Relaxed point defects in ZnGeSb2 (I-42d)

Each is one defect in a periodic cell, named by the atoms that it adds and removes. Nearby atoms may have rearranged, and its site needn't be the most stable one. Unless it was free, the lattice is the bulk crystal's, which may come from another functional.

Li in place of one Zn atom (Ge32LiSb64Zn31, charge -1), relaxed in r2SCAN:
128
Lattice="0 -12.2376 -12.1621 -12.2376 0 -12.1621 12.2376 0 -12.1621" pbc="T T T"
Li -0.002 -12.233 -36.469
Sb -1.527 -10.688 -31.947
Ge 0.008 -6.134 -30.408
Sb -4.569 -10.71 -28.889
Sb 1.555 -10.71 -28.895
Sb -1.56 -7.655 -28.894
Zn 3.062 -12.235 -27.368
Ge -6.129 -9.192 -27.354
Ge 0.004 -9.176 -27.364
Sb -4.592 -7.629 -25.852
Sb -7.67 -10.733 -25.835
Sb -1.53 -10.732 -25.848
Sb 4.596 -10.734 -25.849
Sb 1.532 -7.62 -25.844
Sb -1.536 -4.615 -25.846
Zn 6.131 -12.234 -24.324
Ge -9.172 -9.161 -24.291
Ge -3.063 -9.179 -24.317
Ge 3.064 -9.179 -24.321
Zn -0.001 -6.111 -24.324
Zn 6.12 -6.122 -24.318
Ge -3.065 -3.074 -24.292
Sb -10.705 -10.723 -22.83
Sb -4.62 -10.713 -22.806
Sb 1.504 -10.709 -22.804
Sb 7.635 -10.707 -22.805
Sb -7.604 -7.631 -22.806
Sb -1.503 -7.647 -22.805
Sb 4.615 -7.648 -22.8
Sb -4.633 -4.604 -22.807
Sb 1.505 -4.572 -22.815
Sb -1.531 -1.515 -22.83
Ge -9.169 -12.211 -21.28
Zn -12.202 -9.206 -21.313
Zn -6.116 -9.174 -21.282
Zn -0.002 -9.177 -21.28
Zn 6.123 -9.185 -21.289
Ge -9.173 -6.12 -21.277
Ge -3.061 -6.114 -21.28
Ge 3.048 -6.113 -21.287
Zn -6.12 -3.062 -21.281
Zn -0.03 -3.032 -21.316
Ge -3.065 -0.028 -21.277
Sb -7.633 -10.685 -19.756
Sb -1.526 -10.687 -19.759
Sb 4.589 -10.679 -19.758
Sb -10.71 -7.686 -19.777
Sb -4.584 -7.673 -19.763
Sb 1.526 -7.669 -19.763
Sb 7.652 -7.675 -19.771
Sb -7.651 -4.562 -19.758
Sb 4.59 -4.568 -19.768
Sb -1.524 -4.549 -19.779
Sb -4.605 -1.553 -19.755
Sb 1.532 -1.552 -19.789
Zn -9.175 -9.179 -18.251
Zn 9.181 -9.19 -18.255
Zn -3.062 -3.059 -18.251
Zn 3.058 -3.051 -18.258
Ge 0.002 -0.004 -18.254
Ge -6.108 -12.231 -18.232
Zn -3.057 -9.175 -18.242
Zn 3.048 -9.183 -18.237
Ge -6.118 -6.119 -18.235
Ge -0.008 -6.105 -18.247
Ge 6.119 -6.125 -18.238
Zn -9.182 -3.061 -18.236
Ge -6.132 -0.009 -18.229
Sb -4.546 -10.714 -16.716
Sb 1.551 -10.706 -16.707
Sb -7.674 -7.654 -16.724
Sb 4.56 -7.654 -16.722
Sb -1.552 -7.637 -16.733
Sb -10.687 -4.602 -16.73
Sb -4.562 -4.585 -16.724
Sb 1.56 -4.584 -16.734
Sb 7.673 -4.589 -16.724
Sb -7.695 -1.523 -16.71
Sb -1.554 -1.53 -16.731
Sb 4.567 -1.529 -16.729
Zn -3.037 -12.209 -15.179
Ge -6.109 -9.177 -15.2
Ge -0.024 -9.169 -15.198
Zn -9.172 -6.117 -15.204
Zn -3.064 -6.121 -15.204
Zn 3.053 -6.12 -15.203
Zn 9.18 -6.12 -15.204
Ge -12.217 -3.072 -15.195
Ge -6.127 -3.062 -15.201
Ge 0 -3.061 -15.202
Ge 6.126 -3.048 -15.194
Zn -9.211 -0.03 -15.172
Zn -3.061 -0.001 -15.207
Sb -1.5 -10.73 -13.672
Sb -4.597 -7.613 -13.676
Sb 1.53 -7.627 -13.683
Sb -7.636 -4.629 -13.677
Sb -1.529 -4.619 -13.685
Sb 4.589 -4.611 -13.692
Sb -10.741 -1.515 -13.663
Sb -4.595 -1.503 -13.687
Sb 1.533 -1.505 -13.685
Sb 7.666 -1.505 -13.675
Ge -3.058 -9.188 -12.193
Zn 0 -6.127 -12.161
Zn 6.119 -6.117 -12.174
Ge -9.175 -3.057 -12.192
Ge -3.065 -3.063 -12.162
Ge 3.063 -3.061 -12.154
Zn -6.132 -0.004 -12.164
Zn -0.001 -0.001 -12.163
Sb -1.501 -7.671 -10.654
Sb -4.613 -4.594 -10.637
Sb 1.503 -4.592 -10.641
Sb -7.632 -1.534 -10.646
Sb -1.507 -1.532 -10.643
Sb 4.619 -1.526 -10.643
Ge -3.045 -6.129 -9.126
Zn -6.122 -3.056 -9.126
Zn 0 -3.06 -9.118
Ge -3.062 -0.002 -9.111
Ge 3.061 -0.001 -9.111
Sb -1.526 -4.571 -7.6
Sb -4.589 -1.562 -7.597
Sb 1.526 -1.554 -7.596
Zn -3.05 -3.059 -6.074
Ge -0.002 -0.003 -6.06
Sb -1.554 -1.536 -4.543

One interstitial H atom (Ge12HSb24Zn12, charge +1), loosely relaxed in r2SCAN:
49
Lattice="3.0594 -9.1782 -6.081 3.0594 9.1782 -6.081 9.1782 -3.0594 6.081" pbc="T T T"
Zn 6.114 -3.068 -9.118
Ge 9.245 -0.065 -9.076
Zn 5.812 3.276 -8.89
Sb 4.577 -4.572 -7.606
Sb 7.637 -1.577 -7.59
Sb 4.527 1.49 -7.55
Ge 6.22 -6.082 -6.179
Zn 9.175 -3.063 -6.069
Zn 3.072 -3.05 -6.095
Ge 6.132 -0.011 -6.074
Ge 12.199 -0.008 -6.082
Ge 6.088 6.133 -6.072
Sb 4.778 -7.848 -4.776
Sb 4.554 -1.531 -4.558
Sb 7.689 1.528 -4.565
Sb 4.552 4.587 -4.55
Sb 7.683 -4.591 -4.539
Sb 13.77 -4.611 -4.539
Sb 10.654 -1.526 -4.543
H 4.204 -6.59 -3.669
Zn 9.189 -6.134 -3.053
Ge 6.106 -3.062 -3.057
Ge 12.203 -3.08 -3.058
Ge 6.152 3.076 -3.074
Zn 3.055 0.002 -3.05
Zn 9.165 0.002 -3.024
Ge 12.202 3.078 -3.049
Zn 9.17 6.111 -3.046
Sb 4.639 1.491 -1.576
Sb 10.665 -10.703 -1.542
Sb 7.654 -7.605 -1.517
Sb 4.585 -4.585 -1.484
Sb 10.692 -4.632 -1.52
Sb 1.516 -1.494 -1.524
Sb 7.64 -1.52 -1.519
Sb 10.704 1.498 -1.514
Sb 7.646 4.625 -1.511
Zn 12.109 6.079 -0.06
Zn 6.119 -6.121 -0.002
Ge 9.173 -3.068 -0.01
Zn 6.126 -0.002 -0.011
Zn 12.218 0 0.024
Ge 9.173 3.055 -0.018
Sb 10.677 -7.599 1.48
Sb 7.6 -4.574 1.518
Sb 4.634 -1.546 1.505
Sb 10.717 -1.538 1.527
Sb 7.618 1.529 1.51
Ge 9.17 -0.002 3.021

One interstitial H atom (Ge12HSb24Zn12, charge -1), loosely relaxed in r2SCAN:
49
Lattice="3.0594 -9.1782 -6.081 3.0594 9.1782 -6.081 9.1782 -3.0594 6.081" pbc="T T T"
Zn 6.17 -3.015 -9.085
Sb 4.651 1.526 -7.663
Sb 7.689 -1.533 -7.571
Sb 4.662 -4.474 -7.505
Zn 15.111 -3.012 -6.165
Zn 3.109 2.994 -6.153
Ge 6.117 -6.139 -6.066
Zn 9.18 -3.078 -6.056
Ge 12.223 -0.107 -6.112
Ge 6.11 -0.019 -6.072
Ge 6.089 6.106 -6.067
Zn 9.153 3.058 -6.044
Sb 4.531 -7.7 -4.609
Sb 4.534 4.561 -4.553
Sb 7.679 -4.622 -4.527
Sb 13.774 -4.611 -4.549
Sb 4.548 -1.544 -4.512
Sb 10.648 -1.545 -4.512
Sb 7.651 1.516 -4.529
Zn 3.096 -6.119 -3.113
Ge 6.123 -9.149 -3.041
Zn 9.159 -6.154 -2.983
Ge 6.118 -3.088 -3.027
Ge 12.228 -3.083 -3.041
Zn 3.035 -0.053 -2.963
Zn 9.162 -0.008 -3.011
Ge 12.216 3.029 -3.047
Ge 6.115 3.072 -3.033
Sb 10.825 -10.504 -1.644
Sb 7.655 4.668 -1.55
Sb 7.632 -7.639 -1.456
Sb 4.564 -4.634 -1.51
Sb 10.706 -4.642 -1.498
Sb 1.457 -1.522 -1.466
Sb 7.625 -1.517 -1.494
Sb 4.581 1.506 -1.514
Sb 10.684 1.496 -1.496
Ge 9.145 -3.107 -0.001
Zn 6.067 -0.024 0.02
Ge 9.114 3.086 -0.03
Zn 12.201 -6.134 0.065
Sb 10.827 -1.649 1.441
Sb 10.672 -7.696 1.511
Sb 7.57 1.548 1.501
Sb 7.577 -4.583 1.572
Sb 4.599 -1.554 1.558
H 10.669 1.396 1.567
Ge 9.742 0.493 2.516
Zn 6.209 -2.956 3.141

One interstitial H atom (Ge12HSb24Zn12, atomic moments summing to 0.5 μB), loosely relaxed in r2SCAN:
49
Lattice="3.0594 -9.1782 -6.081 3.0594 9.1782 -6.081 9.1782 -3.0594 6.081" pbc="T T T"
Zn 6.119 -3.025 -9.155
Ge 9.23 -0.067 -9.049
Zn 5.963 3.194 -8.96
Sb 4.542 -4.484 -7.654
Sb 7.63 -1.597 -7.558
Sb 4.562 1.516 -7.566
Ge 6.158 -6.016 -6.186
Zn 9.175 -3.078 -6.053
Zn 3.053 -3.037 -6.07
Ge 6.123 -0.012 -6.07
Ge 12.22 0.005 -6.06
Sb 4.9 -7.976 -4.924
Sb 13.765 -4.58 -4.568
Sb 7.683 1.534 -4.569
Sb 4.56 4.592 -4.554
Sb 7.674 -4.582 -4.52
Sb 4.543 -1.513 -4.544
Sb 10.661 -1.526 -4.543
H 4.148 -6.799 -3.784
Ge 6.12 3.046 -3.063
Zn 9.174 -6.122 -3.026
Ge 12.214 -3.064 -3.046
Ge 6.114 -3.037 -3.044
Zn 3.043 0.021 -3.036
Zn 9.164 0.006 -3.033
Zn 9.165 6.081 -3.016
Sb 10.654 -10.695 -1.542
Sb 7.658 -7.613 -1.491
Sb 4.592 -4.573 -1.49
Sb 10.691 -4.611 -1.505
Sb 1.512 -1.499 -1.527
Sb 7.633 -1.484 -1.498
Sb 4.593 1.502 -1.524
Sb 10.708 1.504 -1.529
Sb 7.629 4.595 -1.504
Zn 12.106 6.096 -0.082
Zn 6.115 -6.107 -0.007
Ge 9.156 -3.053 -0.005
Ge 3.049 -3.028 0.019
Zn 6.093 0.004 0.027
Zn 12.227 0.009 0.011
Ge 9.17 3.046 -0.012
Sb 10.718 -7.625 1.524
Sb 7.596 -4.58 1.528
Sb 10.71 -1.52 1.526
Sb 7.6 1.542 1.521
Sb 4.646 -1.555 1.558
Ge 9.165 -6.108 3.016
Ge 9.158 0.019 3.024

One interstitial Na atom (Ge12NaSb24Zn12, charge -1), relaxed in r2SCAN:
49
Lattice="3.0594 -9.1782 -6.081 3.0594 9.1782 -6.081 9.1782 -3.0594 6.081" pbc="T T T"
Zn 6.12 -3.025 -9.18
Zn 6.102 3.018 -9.156
Ge 9.173 -0.041 -9.15
Sb 4.688 -4.591 -7.616
Sb 7.615 -1.552 -7.604
Sb 4.528 1.561 -7.646
Ge 6.138 -6.199 -6.107
Zn 9.158 -3.053 -6.084
Ge 12.197 -0.058 -6.067
Ge 6.082 0.038 -6.118
Sb 4.44 -1.499 -4.687
Sb 4.547 -7.695 -4.567
Sb 7.589 -4.573 -4.593
Sb 13.731 -4.595 -4.589
Sb 7.664 1.555 -4.571
Sb 4.574 4.623 -4.601
Sb 10.599 -1.53 -4.49
Sb 10.49 -7.555 -4.372
Ge 5.972 -3.036 -3.211
Ge 6.122 3.092 -3.068
Ge 12.179 -3.103 -3.047
Zn 9.047 -0.015 -2.969
Zn 8.985 -5.974 -2.896
Zn 3.243 -0.085 -2.867
Sb 4.59 -4.646 -1.602
Sb 10.734 1.627 -1.635
Sb 10.688 -10.727 -1.538
Sb 7.598 -7.672 -1.487
Sb 10.687 -4.637 -1.476
Sb 7.569 -1.717 -1.545
Sb 1.55 -1.52 -1.508
Sb 4.747 1.497 -1.464
Sb 7.652 4.65 -1.536
Zn 12.261 -6.19 -0.12
Zn 12.246 0.064 -0.064
Zn 6.134 -6.074 -0.009
Ge 3.103 -3.089 -0.045
Zn 6.205 -0.048 0.033
Ge 9.072 3.036 0.018
Zn 12.197 6.101 -0.03
Ge 9.418 -2.937 0.118
Na 9.203 -0.03 0.105
Sb 10.795 -7.691 1.429
Sb 7.745 -4.554 1.449
Sb 4.633 -1.562 1.502
Sb 11.095 -1.399 1.834
Ge 9.3 -6.098 2.911
Zn 6.182 -3.11 2.99
Ge 9.196 0.041 3.091

One interstitial Na atom (Ge32NaSb64Zn32, charge +1), relaxed in r2SCAN:
129
Lattice="0 -12.2376 -12.1621 -12.2376 0 -12.1621 12.2376 0 -12.1621" pbc="T T T"
Sb -1.533 -10.674 -31.925
Ge -0.017 -12.227 -30.388
Sb -4.563 -10.71 -28.888
Sb 1.555 -10.71 -28.889
Sb -1.56 -7.652 -28.894
Ge -0.015 -9.195 -27.375
Ge 6.119 -9.173 -27.353
Sb 4.585 -10.736 -25.851
Sb 1.576 -7.672 -25.896
Sb -4.598 -7.626 -25.853
Sb -1.536 -4.606 -25.898
Sb -7.65 -10.737 -25.847
Sb -1.53 -10.746 -25.848
Zn 0.083 -6.194 -24.404
Zn -6.117 -12.234 -24.329
Zn 6.095 -12.224 -24.308
Ge -9.181 -9.185 -24.322
Ge -3.074 -9.194 -24.338
Ge 3.067 -9.196 -24.307
Ge 9.178 -9.176 -24.316
Sb -10.739 -10.704 -22.803
Sb -4.617 -10.713 -22.803
Sb 1.502 -10.72 -22.802
Sb 7.618 -10.705 -22.806
Sb -7.632 -7.653 -22.807
Sb -1.513 -7.691 -22.8
Sb 4.626 -7.653 -22.812
Sb -4.665 -4.59 -22.803
Na -1.485 -4.59 -22.803
Sb 1.562 -4.59 -22.804
Sb -1.522 -1.486 -22.81
Ge -9.169 -12.225 -21.291
Ge 9.158 -12.224 -21.259
Zn -6.14 -9.195 -21.297
Zn 0.01 -9.197 -21.272
Zn 6.118 -9.18 -21.28
Ge 3.081 -6.139 -21.265
Ge 9.176 -6.123 -21.281
Ge -3.133 -6.19 -21.204
Zn 0.079 -2.983 -21.212
Sb -7.652 -10.684 -19.76
Sb -1.53 -10.693 -19.762
Sb 4.59 -10.682 -19.763
Sb -10.713 -7.677 -19.766
Sb 1.532 -7.684 -19.764
Sb 7.646 -7.676 -19.767
Sb -7.658 -4.569 -19.766
Sb 4.597 -4.565 -19.762
Sb -4.597 -1.556 -19.755
Sb -4.644 -7.731 -19.708
Sb -1.535 -4.575 -19.71
Sb 1.57 -1.514 -19.718
Zn -9.184 -9.177 -18.246
Zn -3.042 -9.196 -18.224
Zn 3.063 -9.182 -18.241
Zn 9.169 -9.178 -18.245
Ge -6.137 -6.108 -18.221
Ge 0.019 -6.138 -18.217
Ge 6.118 -6.127 -18.238
Ge 12.232 -6.12 -18.245
Zn 3.07 -3.079 -18.23
Zn -3.074 -3.046 -18.223
Ge -6.125 0.001 -18.233
Ge 6.118 -0.007 -18.244
Sb -4.575 -10.708 -16.725
Sb 1.559 -10.709 -16.726
Sb -7.68 -7.654 -16.721
Sb -1.553 -7.655 -16.71
Sb 4.559 -7.65 -16.723
Sb -10.678 -4.593 -16.738
Sb -4.565 -4.591 -16.714
Sb 1.561 -4.593 -16.712
Sb 7.673 -4.589 -16.735
Sb -7.678 -1.532 -16.725
Sb -1.557 -1.532 -16.713
Sb 4.554 -1.527 -16.729
Zn -3.044 -12.22 -15.221
Zn 3.062 -12.235 -15.206
Ge 0.009 -9.184 -15.193
Ge 6.113 -9.185 -15.204
Zn -9.165 -6.102 -15.219
Zn -3.058 -6.119 -15.198
Zn 3.061 -6.127 -15.196
Zn 9.161 -6.135 -15.222
Ge -6.116 -3.051 -15.199
Ge 0 -3.065 -15.191
Ge 6.099 -3.071 -15.218
Zn -3.067 -0.002 -15.202
Zn 3.052 -0.003 -15.202
Sb -1.531 -10.73 -13.682
Sb -4.586 -7.621 -13.68
Sb 1.53 -7.624 -13.679
Sb -7.639 -4.615 -13.69
Sb -1.531 -4.618 -13.68
Sb 4.582 -4.615 -13.682
Sb -10.708 -1.498 -13.686
Sb -4.588 -1.504 -13.679
Sb 1.528 -1.507 -13.681
Sb 7.588 -1.447 -13.74
Zn 0.01 -12.224 -12.171
Zn -6.114 -6.115 -12.164
Zn -0.002 -6.121 -12.163
Zn 6.101 -6.135 -12.173
Ge -3.061 -3.063 -12.156
Ge 3.052 -3.063 -12.153
Ge -9.156 -3.042 -12.176
Ge 9.099 -2.989 -12.236
Zn -0.002 -0.006 -12.162
Sb -1.503 -7.648 -10.644
Sb -4.615 -4.592 -10.641
Sb 1.496 -4.593 -10.642
Sb -7.612 -1.526 -10.643
Sb -1.503 -1.534 -10.646
Sb 4.605 -1.531 -10.64
Zn -0.003 -9.175 -9.123
Ge 3.051 -6.124 -9.12
Zn -6.116 -3.062 -9.125
Zn -0.003 -3.061 -9.123
Zn 6.101 -3.046 -9.106
Ge -3.058 -0.008 -9.121
Ge 3.058 -0.003 -9.108
Sb -1.533 -4.565 -7.608
Sb -4.59 -1.56 -7.607
Sb 1.527 -1.561 -7.605
Zn -3.06 -3.061 -6.09
Zn 3.06 -3.056 -6.086
Ge 0.008 -0.002 -6.077
Sb -1.558 -1.529 -4.573
Ge 0.017 -3.048 -3.059

One interstitial Al atom (AlGe12Sb24Zn12, charge +3), relaxed in r2SCAN:
49
Lattice="3.0594 -9.1782 -6.081 3.0594 9.1782 -6.081 9.1782 -3.0594 6.081" pbc="T T T"
Zn 6.204 -3.054 -9.105
Ge 9.167 -0.019 -9.148
Sb 4.558 -4.6 -7.608
Sb 7.594 -1.497 -7.588
Sb 4.571 1.564 -7.611
Ge 6.097 -6.157 -6.081
Zn 9.092 -3.03 -6.063
Ge 12.179 -0.036 -6.052
Zn 9.166 3.025 -6.109
Ge 6.077 0.036 -6.043
Sb 7.688 -4.65 -4.584
Sb 13.766 -4.592 -4.63
Sb 4.585 -1.589 -4.574
Sb 7.704 1.51 -4.552
Sb 4.639 4.595 -4.615
Sb 4.528 -7.678 -4.549
Sb 10.66 -1.587 -4.534
Zn 9.183 -6.181 -3.059
Zn 3.041 -6.112 -3.06
Ge 6.145 -3.115 -3.06
Ge 6.108 3.027 -3.061
Ge 12.211 -3.103 -3.005
Zn 3.126 -0.051 -3.044
Zn 9.142 -0.078 -3.012
Sb 7.513 4.758 -1.654
Sb 4.597 -4.657 -1.557
Sb 1.533 -1.518 -1.575
Sb 10.615 1.572 -1.559
Sb 7.648 -7.661 -1.541
Sb 10.661 -4.654 -1.54
Sb 7.611 -1.545 -1.516
Sb 4.586 1.498 -1.53
Sb 10.596 -10.84 -1.444
Ge 3.105 -3.031 -0.093
Ge 9.042 3.222 -0.148
Zn 12.187 -6.083 -0.002
Ge 9.127 -3.11 -0.022
Zn 0.061 -0.032 -0.025
Zn 6.139 0.034 -0.038
Zn 12.2 -0.039 -0.004
Sb 10.738 -7.691 1.476
Sb 7.602 -4.648 1.509
Sb 4.627 -1.508 1.464
Sb 7.696 1.525 1.476
Al 10.778 1.556 1.488
Sb 10.701 -1.627 1.554
Zn 6.12 -3.038 2.936
Ge 9.206 -6.146 2.998
Ge 9.118 -0.139 3.122

One interstitial Al atom (AlGe12Sb24Zn12, charge -1), loosely relaxed in r2SCAN:
49
Lattice="3.0594 -9.1782 -6.081 3.0594 9.1782 -6.081 9.1782 -3.0594 6.081" pbc="T T T"
Zn 6.129 -3.019 -9.133
Sb 7.649 -1.548 -7.585
Sb 4.589 1.602 -7.611
Sb 4.688 -4.536 -7.543
Ge 6.167 -6.178 -6.084
Zn 9.168 -3.081 -6.061
Ge 6.109 0.048 -6.123
Ge 12.224 -0.014 -6.094
Ge 6.133 6.071 -6.094
Zn 3.12 3.004 -5.943
Sb 4.244 -1.326 -4.807
Sb 4.544 -7.646 -4.57
Sb 13.8 -4.572 -4.571
Sb 7.492 -4.475 -4.561
Sb 10.66 -1.524 -4.553
Sb 7.699 1.566 -4.572
Sb 4.598 4.609 -4.509
Ge 5.721 -2.927 -3.288
Ge 6.111 -9.186 -3.071
Zn 2.999 -6.098 -3.11
Ge 12.259 -3.045 -3.068
Zn 8.964 -5.975 -3.028
Zn 9.045 -0.091 -3.017
Ge 6.159 3.066 -3.027
Zn 3.275 -0.106 -2.717
Sb 7.563 -1.881 -1.69
Sb 4.536 -4.635 -1.606
Sb 10.694 -4.627 -1.634
Sb 10.708 -10.736 -1.514
Sb 7.622 -7.64 -1.515
Sb 1.53 -1.564 -1.492
Sb 10.7 1.367 -1.494
Sb 7.678 4.668 -1.54
Sb 4.808 1.471 -1.382
Zn 12.159 -6.16 -0.138
Zn 6.154 -6.023 -0.037
Ge 9.458 -2.927 0.047
Zn 6.355 -0.154 -0.016
Zn 0.014 -0.007 -0.018
Ge 9.188 3.063 -0.039
Al 9.16 -0.31 0.051
Sb 7.723 -4.46 1.423
Sb 10.701 -7.616 1.477
Sb 4.632 -1.517 1.473
Sb 7.614 1.593 1.597
Sb 11.004 -1.502 1.928
Ge 9.123 -6.092 2.99
Zn 6.154 -3.03 2.97
Ge 9.223 0.065 3.14

One interstitial Al atom (AlGe12Sb24Zn12, atomic moments summing to 0.5 μB), relaxed in r2SCAN:
49
Lattice="3.0594 -9.1782 -6.081 3.0594 9.1782 -6.081 9.1782 -3.0594 6.081" pbc="T T T"
Zn 6.053 3.05 -9.161
Zn 6.133 -3.016 -9.132
Sb 4.679 -4.537 -7.563
Sb 7.652 -1.547 -7.586
Sb 4.564 1.57 -7.588
Ge 6.138 -6.177 -6.091
Zn 9.167 -3.069 -6.067
Ge 6.11 0.023 -6.11
Ge 12.224 -0.009 -6.079
Zn 3.091 3.038 -5.986
Sb 4.406 -1.463 -4.705
Sb 4.544 -7.653 -4.555
Sb 7.58 -4.559 -4.584
Sb 13.798 -4.564 -4.557
Sb 10.658 -1.523 -4.554
Sb 7.667 1.563 -4.57
Sb 4.582 4.62 -4.529
Ge 5.876 -3.078 -3.221
Ge 6.116 -9.19 -3.065
Ge 12.237 -3.047 -3.06
Zn 9.118 -0.009 -3.053
Zn 9.011 -6.03 -2.997
Ge 6.132 3.077 -3.04
Zn 3.245 -0.1 -2.834
Sb 7.592 -1.704 -1.666
Sb 4.545 -4.671 -1.572
Sb 10.7 -4.637 -1.603
Sb 10.692 -10.746 -1.492
Sb 7.622 -7.648 -1.502
Sb 1.546 -1.53 -1.499
Sb 10.73 1.474 -1.536
Sb 7.652 4.668 -1.544
Sb 4.729 1.488 -1.442
Zn 12.2 -6.139 -0.11
Zn 6.135 -6.071 -0.012
Ge 3.082 -3.096 -0.025
Ge 9.312 -3.004 -0.005
Al 9.176 -0.188 0.041
Zn 6.265 -0.064 -0.008
Zn 0.014 -0.006 -0.009
Ge 9.185 3.103 -0.037
Sb 10.736 -7.63 1.474
Sb 7.665 -4.511 1.47
Sb 4.63 -1.515 1.478
Sb 7.622 1.604 1.593
Sb 10.909 -1.532 1.809
Ge 9.198 -6.067 2.969
Zn 6.131 -3.026 2.996
Ge 9.203 0.042 3.159

One interstitial Al atom (AlGe12Sb24Zn12, charge +2, atomic moments summing to 0.5 μB), relaxed in r2SCAN:
49
Lattice="3.0594 -9.1782 -6.081 3.0594 9.1782 -6.081 9.1782 -3.0594 6.081" pbc="T T T"
Zn 6.179 -3.059 -9.08
Sb 4.541 -4.608 -7.582
Sb 7.623 -1.512 -7.589
Sb 4.587 1.543 -7.629
Ge 6.115 -6.154 -6.088
Zn 9.113 -3.029 -6.058
Ge 6.094 0.018 -6.071
Ge 12.183 -0.04 -6.064
Sb 4.545 -7.672 -4.56
Sb 7.682 -4.632 -4.574
Sb 13.767 -4.601 -4.599
Sb 4.574 -1.567 -4.576
Sb 7.69 1.518 -4.562
Sb 4.617 4.589 -4.606
Sb 10.652 -1.564 -4.524
Ge 6.117 -9.198 -3.075
Zn 9.179 -6.162 -3.054
Zn 3.058 -6.121 -3.067
Ge 6.125 -3.107 -3.069
Ge 6.111 3.033 -3.068
Ge 12.211 -3.095 -3.021
Zn 9.128 -0.058 -3.018
Zn 3.116 -0.041 -3.04
Sb 1.523 -1.519 -1.571
Sb 10.636 1.55 -1.558
Sb 7.525 4.75 -1.638
Sb 7.647 -7.66 -1.539
Sb 4.595 -4.655 -1.546
Sb 10.669 -4.641 -1.531
Sb 7.606 -1.543 -1.522
Sb 4.593 1.501 -1.532
Sb 10.597 -10.853 -1.442
Ge 3.087 -3.04 -0.09
Ge 9.054 3.192 -0.132
Zn 6.122 -6.146 -0.026
Zn 12.189 -6.09 0.002
Ge 9.136 -3.093 -0.03
Zn 12.224 -0.053 -0.038
Zn 0.048 -0.037 -0.016
Zn 6.137 0.022 -0.041
Sb 10.734 -7.696 1.484
Sb 7.609 -4.628 1.507
Sb 10.711 -1.605 1.543
Sb 4.614 -1.51 1.46
Sb 7.668 1.526 1.494
Al 10.778 1.537 1.493
Zn 6.109 -3.043 2.934
Ge 9.2 -6.147 2.987
Ge 9.099 -0.13 3.111

One interstitial Ni atom (Ge12NiSb24Zn12, charge -2), loosely relaxed in r2SCAN:
49
Lattice="3.0594 -9.1782 -6.081 3.0594 9.1782 -6.081 9.1782 -3.0594 6.081" pbc="T T T"
Zn 6.109 -3.033 -9.159
Sb 4.573 -4.542 -7.637
Sb 7.613 -1.525 -7.61
Sb 4.551 1.628 -7.644
Ge 6.098 -6.086 -6.104
Zn 9.114 -3.101 -6.104
Ge 6.059 0.046 -6.144
Zn 3.023 2.983 -5.958
Sb 10.689 -1.541 -4.661
Sb 7.647 1.631 -4.693
Sb 4.557 -7.666 -4.602
Sb 13.771 -4.577 -4.603
Sb 4.638 -1.618 -4.602
Sb 4.559 4.608 -4.592
Sb 7.695 -4.657 -4.528
Zn 9.158 0.047 -3.307
Ge 6.13 -9.185 -3.074
Zn 3.052 -6.096 -3.137
Ge 12.239 -3.029 -3.093
Ge 6.096 3.069 -3.089
Zn 9.2 -6.156 -2.951
Ge 6.279 -2.987 -3.003
Ge 12.037 2.872 -2.961
Zn 3.261 -0.307 -2.842
Sb 4.606 -4.584 -1.653
Sb 7.608 4.717 -1.643
Sb 10.705 -10.754 -1.55
Sb 7.623 -7.63 -1.478
Sb 10.679 -4.512 -1.534
Sb 1.455 -1.633 -1.548
Sb 4.569 1.543 -1.522
Sb 7.799 -1.193 -1.449
Sb 10.318 1.157 -1.235
Zn 12.196 -6.077 -0.068
Ge 3.073 -3.092 -0.066
Ge 9.054 3.155 -0.051
Ge 9.226 -9.166 -0.034
Zn 6.147 -5.944 -0.044
Ge 9.246 -2.858 0.032
Zn 6.089 0.136 0.022
Ni 9.245 -0.308 0.654
Sb 4.616 -1.5 1.433
Sb 10.72 -7.587 1.504
Sb 7.739 -4.523 1.495
Sb 7.656 1.572 1.535
Sb 11.021 -1.743 1.741
Zn 6.143 -3.022 2.908
Ge 9.298 -0.12 3.027
Zn 9.188 -3.083 6.029

One interstitial Fe atom (FeGe12Sb24Zn12, charge +2, atomic moments summing to 3.6 μB), relaxed in r2SCAN:
49
Lattice="3.0594 -9.1782 -6.081 3.0594 9.1782 -6.081 9.1782 -3.0594 6.081" pbc="T T T"
Zn 6.119 -3.008 -9.068
Ge 9.171 0.005 -9.117
Sb 4.592 -4.552 -7.563
Sb 7.657 -1.549 -7.584
Sb 4.628 1.521 -7.629
Ge 6.129 -6.133 -6.066
Zn 9.182 -3.075 -6.056
Ge 6.123 -0.009 -6.053
Ge 12.233 0.003 -6.078
Zn 3.093 2.977 -6.145
Sb 13.796 -4.562 -4.585
Sb 4.565 -1.534 -4.55
Sb 10.685 -1.531 -4.56
Sb 7.669 1.559 -4.564
Sb 4.543 4.608 -4.578
Sb 4.551 -7.646 -4.545
Sb 7.667 -4.586 -4.549
Zn 9.129 -0.029 -3.06
Zn 3.062 -6.098 -3.05
Zn 9.156 -6.099 -3.012
Ge 6.105 -3.074 -3.037
Ge 12.215 -3.071 -3.026
Zn 3.11 0.005 -3.03
Ge 6.097 3.045 -3.017
Sb 10.699 1.495 -1.568
Sb 10.69 -10.731 -1.515
Sb 7.642 -7.626 -1.511
Sb 4.572 -4.624 -1.514
Sb 10.697 -4.617 -1.511
Sb 1.533 -1.476 -1.541
Sb 7.633 -1.515 -1.524
Sb 4.592 1.489 -1.486
Sb 7.646 4.64 -1.542
Zn 6.122 -6.11 -0.01
Zn 12.219 -6.086 0.019
Ge 9.17 -3.057 -0.016
Ge 3.049 -3.03 -0.035
Zn 0.032 0.031 -0.025
Zn 6.119 -0.044 0.005
Ge 9.165 3.032 0.009
Fe 10.929 1.545 1.401
Sb 10.739 -7.653 1.513
Sb 7.622 -4.59 1.515
Sb 4.59 -1.538 1.541
Sb 10.736 -1.542 1.545
Sb 7.576 1.523 1.545
Ge 9.207 -6.105 3.024
Zn 6.143 -3.057 3.028
Ge 9.189 0.023 3.04
